Relaxed structures: Pnma BaCeO3(001) on F-43m SiC(110)

1 cell of BaCeO3(001) on 4 of SiC(110), with [100] along [1-10]; the film is strained by −0.7% and −0.9% in the plane and +0.7% along its normal. The learned potential PET-MAD placed the film on the substrate, for up to three pairs of terminations. DFT then relaxed up to 6 Å on each side of the interface, with the rest of the substrate held and the rest of the film rigid, and the same atoms of each slab alone.

The interface (12 Ba, 48 C, 12 Ce, 36 O and 48 Si atoms), relaxed in r2SCAN+rVV10:
156
Lattice="6.1523 0 0 0 8.7007 0 0 0 50.4" pbc="T T F"
C 3.074 1.129 7.132
C 6.15 1.129 7.132
C 3.074 5.479 7.132
C 6.15 5.479 7.132
Si 1.534 1.952 7.369
Si 4.611 1.952 7.369
Si 1.534 6.303 7.369
Si 4.611 6.303 7.369
Si 3.075 0.003 8.601
Si 6.151 0.003 8.601
C 1.536 3.291 8.639
C 4.612 3.291 8.639
Si 3.075 4.353 8.601
Si 6.151 4.353 8.601
C 1.536 7.641 8.639
C 4.612 7.641 8.639
C 3.075 1.085 10.183
C 6.151 1.085 10.183
Si 1.537 2.173 10.209
Si 4.613 2.173 10.209
C 3.075 5.435 10.183
C 6.151 5.435 10.183
Si 1.537 6.523 10.209
Si 4.613 6.523 10.209
Si 3.075 0.003 11.723
Si 6.151 0.003 11.723
C 1.536 3.267 11.727
C 4.613 3.267 11.727
Si 3.075 4.353 11.723
Si 6.151 4.353 11.723
C 1.536 7.617 11.727
C 4.613 7.617 11.727
C 0 1.088 13.262
C 3.076 1.088 13.262
Si 1.538 2.175 13.262
Si 4.614 2.175 13.262
C 0 5.438 13.262
C 3.076 5.438 13.262
Si 1.538 6.526 13.262
Si 4.614 6.526 13.262
Si 0 0 14.8
Si 3.076 0 14.8
C 1.538 3.263 14.8
C 4.614 3.263 14.8
Si 0 4.35 14.8
Si 3.076 4.35 14.8
C 1.538 7.613 14.8
C 4.614 7.613 14.8
C 0 1.088 16.338
C 3.076 1.088 16.338
Si 1.538 2.175 16.338
Si 4.614 2.175 16.338
C 0 5.438 16.338
C 3.076 5.438 16.338
Si 1.538 6.526 16.338
Si 4.614 6.526 16.338
Si 0 0 17.876
Si 3.076 0 17.876
C 1.538 3.263 17.876
C 4.614 3.263 17.876
Si 0 4.35 17.876
Si 3.076 4.35 17.876
C 1.538 7.613 17.876
C 4.614 7.613 17.876
C 0 1.084 19.424
C 3.076 1.095 19.408
Si 1.531 2.177 19.421
Si 4.621 2.178 19.418
C 0 5.436 19.423
C 3.076 5.446 19.407
Si 1.531 6.529 19.421
Si 4.621 6.529 19.42
Si 3.075 4.339 20.918
Si 3.075 8.688 20.918
Si 0.003 0.004 20.975
C 1.536 3.254 20.964
C 4.619 3.259 20.955
Si 0.003 4.353 20.973
C 1.535 7.605 20.962
C 4.619 7.609 20.958
C 3.079 1.112 22.467
C 6.15 1.098 22.54
Si 1.527 2.173 22.549
Si 4.625 2.169 22.525
C 0 5.445 22.54
C 3.076 5.463 22.467
Si 1.526 6.525 22.546
Si 4.626 6.516 22.528
Si 3.091 4.112 23.693
Si 3.091 8.46 23.694
C 1.548 3.304 24.037
C 4.608 3.269 24.014
Si 6.137 4.284 24.037
C 4.606 7.612 24.024
C 1.542 7.663 24.022
Si 6.132 8.634 24.034
O 6.117 0.579 25.572
O 6.122 4.936 25.572
Ce 1.913 0.295 26.721
Ce 1.918 4.663 26.728
Ba 5.057 2.558 26.808
Ba 5.065 6.91 26.829
O 2.14 6.841 27.011
O 1.863 2.499 27.189
O 3.726 0.321 28.013
O 3.743 4.748 28.015
O 0.643 0.075 28.486
O 0.666 4.88 28.507
O 5.177 2.513 29.492
Ba 2.026 6.843 29.769
Ce 5.016 0.37 29.873
Ba 1.833 2.504 29.86
Ce 5.018 4.66 29.875
O 4.898 6.865 30.246
O 3.328 0.745 31.282
O 3.321 4.279 31.279
O 0.252 0.748 31.582
O 0.244 4.276 31.586
O 1.85 6.862 32.475
Ce 1.942 0.336 33.002
Ba 4.892 2.511 32.953
Ce 1.94 4.686 33.001
Ba 5.142 6.861 33.049
O 2.032 2.511 33.528
O 3.633 5.098 34.42
O 3.633 8.624 34.419
O 0.558 5.095 34.723
O 0.557 8.628 34.722
O 5.104 2.511 35.613
Ce 5.018 0.336 36.14
Ce 5.016 4.687 36.14
Ba 2.066 6.861 36.093
Ba 1.815 2.511 36.188
O 4.929 6.861 36.667
O 3.328 0.745 37.559
O 3.321 4.279 37.556
O 0.252 0.748 37.859
O 0.244 4.276 37.863
O 1.825 6.862 38.761
Ce 1.946 0.337 39.298
Ba 4.921 2.511 39.3
Ce 1.944 4.688 39.297
Ba 5.194 6.862 39.281
O 2.131 2.512 39.844
O 3.78 5.06 40.539
O 3.782 8.665 40.541
O 0.563 0.067 41.016
O 0.561 4.956 41.015
O 5.197 2.513 42.241
Ce 4.813 0.274 42.414
Ba 1.766 2.51 42.443
Ce 4.812 4.748 42.412
Ba 1.809 6.862 42.563
O 5.331 6.863 42.936
O 2.985 0.398 43.294
O 2.983 4.622 43.293

The strained slab of Pnma BaCeO3(001) alone (12 Ba, 12 Ce and 36 O atoms), relaxed in r2SCAN+rVV10:
60
Lattice="6.1523 0 0 0 8.7007 0 0 0 30.72" pbc="T T F"
O 6.122 0.396 6.617
O 6.122 4.651 6.618
O 2.33 6.873 7.059
Ce 1.797 0.292 7.5
Ba 4.915 2.523 7.525
Ce 1.797 4.754 7.501
Ba 4.983 6.874 7.531
O 2.108 2.523 7.672
O 3.629 0.158 8.904
O 3.63 4.888 8.903
O 0.689 5.076 9.365
O 0.688 8.668 9.362
O 5.246 2.523 10.11
Ce 5.047 0.359 10.648
Ba 1.883 2.522 10.611
Ce 5.045 4.686 10.648
Ba 2.122 6.873 10.64
O 4.911 6.873 11.118
O 3.35 0.757 12.07
O 3.342 4.29 12.068
O 0.274 0.76 12.371
O 0.266 4.288 12.375
O 1.872 6.873 13.264
Ba 4.914 2.522 13.742
Ce 1.964 0.348 13.79
Ce 1.962 4.697 13.79
Ba 5.164 6.872 13.838
O 2.054 2.523 14.317
O 3.655 5.11 15.209
O 3.655 8.636 15.208
O 0.58 5.106 15.512
O 0.579 8.639 15.511
O 5.126 2.523 16.402
Ce 5.04 0.347 16.929
Ce 5.038 4.698 16.929
Ba 2.088 6.873 16.881
Ba 1.837 2.522 16.977
O 4.951 6.873 17.456
O 3.35 0.757 18.348
O 3.342 4.29 18.345
O 0.274 0.76 18.648
O 0.266 4.288 18.652
O 1.846 6.874 19.55
Ce 1.968 0.348 20.087
Ba 4.943 2.522 20.089
Ce 1.966 4.7 20.086
Ba 5.216 6.874 20.069
O 2.153 2.523 20.633
O 3.802 5.071 21.328
O 3.804 8.676 21.329
O 0.585 0.079 21.805
O 0.583 4.967 21.804
O 5.218 2.524 23.03
Ce 4.835 0.286 23.203
Ba 1.788 2.522 23.232
Ce 4.834 4.76 23.201
Ba 1.831 6.874 23.352
O 5.353 6.875 23.724
O 3.006 0.41 24.083
O 3.005 4.634 24.082

The interface (12 Ba, 48 C, 12 Ce, 36 O and 48 Si atoms), relaxed in r2SCAN+rVV10:
156
Lattice="6.1523 0 0 0 8.7007 0 0 0 50.4" pbc="T T F"
C 3.074 1.129 7.095
C 6.15 1.129 7.095
C 3.074 5.479 7.095
C 6.15 5.479 7.095
Si 1.534 1.952 7.333
Si 4.611 1.952 7.333
Si 1.534 6.303 7.333
Si 4.611 6.303 7.333
Si 3.075 0.003 8.564
Si 6.151 0.003 8.564
C 1.536 3.291 8.602
C 4.612 3.291 8.602
Si 3.075 4.353 8.564
Si 6.151 4.353 8.564
C 1.536 7.641 8.602
C 4.612 7.641 8.602
C 3.075 1.085 10.146
C 6.151 1.085 10.146
C 3.075 5.435 10.146
C 6.151 5.435 10.146
Si 1.537 2.173 10.173
Si 4.613 2.173 10.173
Si 1.537 6.523 10.173
Si 4.613 6.523 10.173
Si 3.075 0.003 11.687
Si 6.151 0.003 11.687
C 1.536 3.267 11.691
C 4.613 3.267 11.691
Si 3.075 4.353 11.687
Si 6.151 4.353 11.687
C 1.536 7.617 11.691
C 4.613 7.617 11.691
C 0 1.088 13.226
C 3.076 1.088 13.226
Si 1.538 2.175 13.226
Si 4.614 2.175 13.226
C 0 5.438 13.226
C 3.076 5.438 13.226
Si 1.538 6.526 13.226
Si 4.614 6.526 13.226
Si 0 0 14.764
Si 3.076 0 14.764
C 1.538 3.263 14.764
C 4.614 3.263 14.764
Si 0 4.35 14.764
Si 3.076 4.35 14.764
C 1.538 7.613 14.764
C 4.614 7.613 14.764
C 0 1.088 16.302
C 3.076 1.088 16.302
Si 1.538 2.175 16.302
Si 4.614 2.175 16.302
C 0 5.438 16.302
C 3.076 5.438 16.302
Si 1.538 6.526 16.302
Si 4.614 6.526 16.302
Si 0 0 17.84
Si 3.076 0 17.84
C 1.538 3.263 17.84
C 4.614 3.263 17.84
Si 0 4.35 17.84
Si 3.076 4.35 17.84
C 1.538 7.613 17.84
C 4.614 7.613 17.84
C 3.076 1.095 19.371
C 6.151 1.085 19.386
Si 1.531 2.178 19.383
Si 4.62 2.178 19.384
C -0.001 5.435 19.387
C 3.075 5.445 19.371
Si 1.531 6.529 19.382
Si 4.621 6.528 19.385
Si 6.15 0.003 20.936
C 1.533 3.257 20.921
C 4.618 3.255 20.925
Si 3.077 4.338 20.881
Si 6.15 4.354 20.939
C 1.534 7.608 20.921
C 4.617 7.604 20.928
Si 3.078 8.689 20.881
C 3.077 1.112 22.431
C 3.075 5.463 22.43
C 0 1.094 22.503
Si 1.527 2.165 22.492
Si 4.627 2.175 22.509
C 0.002 5.448 22.505
Si 1.527 6.518 22.491
Si 4.625 6.524 22.512
Si 3.061 4.108 23.654
Si 3.06 8.461 23.654
C 1.546 3.261 23.988
C 4.611 3.313 23.985
Si 0.021 4.282 24.001
C 1.545 7.618 23.983
C 4.604 7.654 24
Si 0.014 8.636 24
O 0.025 0.588 25.532
O 0.035 4.92 25.54
Ce 4.207 0.299 26.673
Ce 4.212 4.617 26.67
Ba 1.084 2.542 26.818
Ba 1.041 6.906 26.792
O 3.853 2.464 26.926
O 4.317 6.831 27.151
O 2.5 4.683 28.134
O 2.502 0.322 28.157
O 5.548 0.614 28.331
O 5.548 4.293 28.326
O 0.893 6.842 29.458
Ba 4.093 2.468 29.713
Ba 4.07 6.841 29.809
Ce 1.019 0.292 29.864
Ce 1.021 4.7 29.859
O 1.185 2.497 30.234
O 5.508 5.078 31.265
O 5.501 8.612 31.262
O 2.432 5.081 31.565
O 2.424 8.609 31.569
O 4.03 2.494 32.458
Ba 0.92 6.844 32.937
Ce 4.12 0.318 32.985
Ba 1.17 2.493 33.032
Ce 4.122 4.669 32.985
O 4.212 6.844 33.512
O 5.814 0.731 34.403
O 5.813 4.256 34.403
O 2.739 0.727 34.706
O 2.737 4.26 34.706
O 1.132 6.844 35.596
Ce 1.044 0.319 36.123
Ba 4.246 2.494 36.076
Ce 1.046 4.669 36.123
Ba 3.996 6.844 36.172
O 0.957 2.494 36.65
O 5.508 5.078 37.542
O 5.501 8.612 37.539
O 2.432 5.081 37.842
O 2.424 8.609 37.847
O 4.24 2.494 38.745
Ce 4.089 0.319 39.274
Ba 0.933 2.492 39.296
Ce 4.088 4.669 39.275
Ba 0.987 6.845 39.316
O 3.934 6.843 39.86
O 2.439 0.851 40.685
O 2.434 4.133 40.684
O 5.642 0.539 40.864
O 5.639 4.447 40.866
O 0.917 6.844 42.231
Ce 1.3 0.39 42.447
Ba 4.249 2.493 42.403
Ce 1.299 4.596 42.445
Ba 4.336 6.842 42.452
O 0.7 2.494 42.921
O 3.127 0.252 43.328
O 3.128 4.731 43.325

The strained slab of Pnma BaCeO3(001) alone (12 Ba, 12 Ce and 36 O atoms), relaxed in r2SCAN+rVV10:
60
Lattice="6.1523 0 0 0 8.7007 0 0 0 30.72" pbc="T T F"
O 6.143 0.283 6.574
O 6.143 4.741 6.575
O 3.741 2.512 7.039
Ce 4.32 0.402 7.47
Ce 4.32 4.622 7.47
Ba 1.178 6.863 7.503
Ba 1.108 2.512 7.584
O 4.032 6.862 7.687
O 2.567 0.508 9.017
O 2.567 4.516 9.015
O 5.514 0.846 9.23
O 5.513 4.179 9.232
O 0.842 6.863 10.079
Ce 1.002 0.33 10.649
Ba 4.02 2.511 10.619
Ce 1.004 4.695 10.649
Ba 4.056 6.862 10.595
O 1.171 2.512 11.124
O 5.495 5.097 12.071
O 5.487 8.63 12.069
O 2.418 5.099 12.371
O 2.411 8.628 12.376
O 4.017 2.512 13.264
Ba 0.906 6.862 13.743
Ce 4.106 0.336 13.791
Ba 1.156 2.512 13.838
Ce 4.109 4.688 13.791
O 4.199 6.862 14.318
O 5.8 0.749 15.209
O 5.8 4.275 15.209
O 2.725 0.746 15.512
O 2.724 4.279 15.512
O 1.119 6.863 16.402
Ce 1.03 0.337 16.93
Ba 4.233 2.512 16.882
Ce 1.032 4.687 16.929
Ba 3.982 6.862 16.978
O 0.944 2.512 17.456
O 5.495 5.097 18.349
O 5.487 8.63 18.346
O 2.418 5.099 18.649
O 2.411 8.628 18.653
O 4.227 2.512 19.551
Ce 4.075 0.337 20.08
Ba 0.92 2.51 20.103
Ce 4.075 4.688 20.081
Ba 0.973 6.863 20.123
O 3.921 6.862 20.667
O 2.426 0.869 21.492
O 2.421 4.152 21.49
O 5.629 0.557 21.67
O 5.626 4.465 21.672
O 0.903 6.862 23.038
Ba 4.235 2.511 23.209
Ce 1.286 0.408 23.253
Ce 1.286 4.614 23.251
Ba 4.323 6.861 23.258
O 0.687 2.512 23.727
O 3.114 0.27 24.134
O 3.114 4.749 24.131

The interface (12 Ba, 48 C, 12 Ce, 36 O and 48 Si atoms), relaxed in r2SCAN+rVV10:
156
Lattice="6.1523 0 0 0 8.7007 0 0 0 50.4" pbc="T T F"
C 3.074 1.129 7.04
C 6.15 1.129 7.04
C 3.074 5.479 7.04
C 6.15 5.479 7.04
Si 1.534 1.952 7.277
Si 4.611 1.952 7.277
Si 1.534 6.303 7.277
Si 4.611 6.303 7.277
Si 3.075 0.003 8.509
Si 6.151 0.003 8.509
C 1.536 3.291 8.547
C 4.612 3.291 8.547
Si 3.075 4.353 8.509
Si 6.151 4.353 8.509
C 1.536 7.641 8.547
C 4.612 7.641 8.547
C 3.075 1.085 10.091
C 6.151 1.085 10.091
Si 1.537 2.173 10.117
Si 4.613 2.173 10.117
C 3.075 5.435 10.091
C 6.151 5.435 10.091
Si 1.537 6.523 10.117
Si 4.613 6.523 10.117
Si 3.075 0.003 11.632
Si 6.151 0.003 11.632
C 1.536 3.267 11.636
C 4.613 3.267 11.636
Si 3.075 4.353 11.632
Si 6.151 4.353 11.632
C 1.536 7.617 11.636
C 4.613 7.617 11.636
C 0 1.088 13.17
C 3.076 1.088 13.17
Si 1.538 2.175 13.17
Si 4.614 2.175 13.17
C 0 5.438 13.17
C 3.076 5.438 13.17
Si 1.538 6.526 13.17
Si 4.614 6.526 13.17
Si 0 0 14.708
Si 3.076 0 14.708
C 1.538 3.263 14.708
C 4.614 3.263 14.708
Si 0 4.35 14.708
Si 3.076 4.35 14.708
C 1.538 7.613 14.708
C 4.614 7.613 14.708
C 0 1.088 16.247
C 3.076 1.088 16.247
Si 1.538 2.175 16.247
Si 4.614 2.175 16.247
C 0 5.438 16.247
C 3.076 5.438 16.247
Si 1.538 6.526 16.247
Si 4.614 6.526 16.247
Si 0 0 17.785
Si 3.076 0 17.785
C 1.538 3.263 17.785
C 4.614 3.263 17.785
Si 0 4.35 17.785
Si 3.076 4.35 17.785
C 1.538 7.613 17.785
C 4.614 7.613 17.785
C 0.002 1.087 19.329
C 3.075 1.093 19.32
Si 1.535 2.178 19.332
Si 4.616 2.177 19.324
C 0.001 5.444 19.318
C 3.074 5.436 19.329
Si 1.541 6.529 19.332
Si 4.611 6.528 19.323
Si 6.151 4.342 20.831
Si 3.076 8.692 20.834
Si 0.005 0.001 20.878
C 1.535 3.255 20.877
C 4.611 3.257 20.859
Si 3.071 4.349 20.875
C 1.54 7.607 20.878
C 4.617 7.611 20.854
C 0.005 1.091 22.429
C 3.075 1.119 22.403
Si 4.635 2.16 22.419
C 3.072 5.444 22.421
C 6.15 5.473 22.393
Si 4.593 6.516 22.414
Si 1.53 2.181 22.469
Si 1.545 6.53 22.466
Si 0.005 4.121 23.622
Si 3.068 8.463 23.635
C 4.642 3.255 23.892
Si 3.146 4.292 23.908
C 4.587 7.603 23.887
Si 6.084 8.635 23.922
C 1.566 3.336 23.958
C 1.507 7.671 23.969
O 5.942 0.608 25.445
O 3.291 4.969 25.428
Ce 1.538 0.156 26.726
Ba 4.556 2.402 26.668
Ce 1.526 4.49 26.668
Ba 4.658 6.738 26.691
O 1.854 2.334 26.998
O 1.232 6.692 27.125
O 3.461 0.131 27.828
O 5.954 4.224 28.057
O 2.88 4.554 28.354
O 0.323 0.432 28.538
O 4.793 6.718 29.423
Ba 1.553 2.445 29.734
Ce 4.622 0.161 29.809
Ce 4.556 4.578 29.817
Ba 1.426 6.711 29.81
O 4.465 2.36 30.195
O 2.907 4.949 31.229
O 2.914 8.483 31.232
O 5.983 4.952 31.536
O 5.99 8.48 31.532
O 1.436 2.367 32.425
Ba 4.478 6.718 32.904
Ce 1.528 0.191 32.952
Ba 4.728 2.367 32.999
Ce 1.526 4.543 32.952
O 1.618 6.717 33.479
O 3.219 0.604 34.37
O 3.219 4.13 34.37
O 0.143 0.6 34.673
O 0.144 4.133 34.673
O 4.69 6.717 35.563
Ba 1.652 2.367 36.043
Ce 4.604 0.192 36.09
Ce 4.602 4.542 36.09
Ba 1.401 6.717 36.139
O 4.516 2.367 36.617
O 2.907 4.949 37.507
O 2.914 8.483 37.509
O 5.983 4.952 37.814
O 5.99 8.48 37.81
O 1.521 2.356 38.722
Ce 1.516 0.192 39.245
Ce 1.511 4.537 39.232
Ba 4.502 6.715 39.241
Ba 4.639 2.372 39.259
O 1.553 6.719 39.722
O 3.396 0.427 40.474
O 5.994 4.111 40.655
O 2.98 4.288 40.91
O 0.222 0.521 41.07
O 4.713 6.713 42.048
Ba 1.518 6.708 42.317
Ce 4.465 0.221 42.375
Ba 1.611 2.391 42.438
Ce 4.813 4.497 42.421
O 4.423 2.377 42.77
O 2.647 0.057 43.278
O 0.465 4.585 43.37

The strained slab of Pnma BaCeO3(001) alone (12 Ba, 12 Ce and 36 O atoms), relaxed in r2SCAN+rVV10:
60
Lattice="6.1523 0 0 0 8.7007 0 0 0 30.72" pbc="T T F"
O 3.531 4.613 6.504
O 5.722 0.091 6.581
O 1.354 2.409 7.146
Ce 1.385 0.246 7.486
Ba 4.681 2.427 7.518
Ce 1.724 4.531 7.454
Ba 4.587 6.738 7.595
O 1.646 6.744 7.8
O 3.255 0.528 8.812
O 6.082 4.369 8.943
O 2.936 4.149 9.229
O 0.282 0.437 9.389
O 4.598 6.746 10.178
Ce 4.59 0.215 10.646
Ba 1.557 2.392 10.612
Ba 1.436 6.743 10.627
Ce 4.583 4.572 10.655
O 4.626 2.388 11.126
O 2.903 4.979 12.067
O 2.91 8.512 12.07
O 5.979 4.982 12.374
O 5.987 8.51 12.37
O 1.433 2.396 13.263
Ba 4.474 6.747 13.742
Ce 1.524 0.221 13.79
Ba 4.724 2.397 13.837
Ce 1.522 4.572 13.79
O 1.614 6.747 14.317
O 3.215 0.634 15.208
O 3.216 4.159 15.208
O 0.139 0.63 15.511
O 0.141 4.163 15.511
O 4.687 6.746 16.401
Ce 4.6 0.221 16.928
Ba 1.648 2.397 16.881
Ce 4.598 4.571 16.928
Ba 1.398 6.747 16.977
O 4.512 2.397 17.455
O 2.903 4.979 18.345
O 2.91 8.512 18.347
O 5.987 8.51 18.648
O 5.979 4.982 18.652
O 1.518 2.385 19.56
Ce 1.512 0.221 20.083
Ba 4.635 2.402 20.097
Ce 1.508 4.566 20.07
Ba 4.499 6.744 20.079
O 1.55 6.749 20.56
O 3.392 0.456 21.312
O 5.991 4.141 21.492
O 2.977 4.317 21.748
O 0.218 0.551 21.907
O 4.709 6.742 22.886
Ce 4.462 0.25 23.213
Ba 1.514 6.738 23.155
Ba 1.607 2.421 23.276
Ce 4.809 4.527 23.259
O 4.419 2.407 23.608
O 2.643 0.086 24.116
O 0.461 4.615 24.208
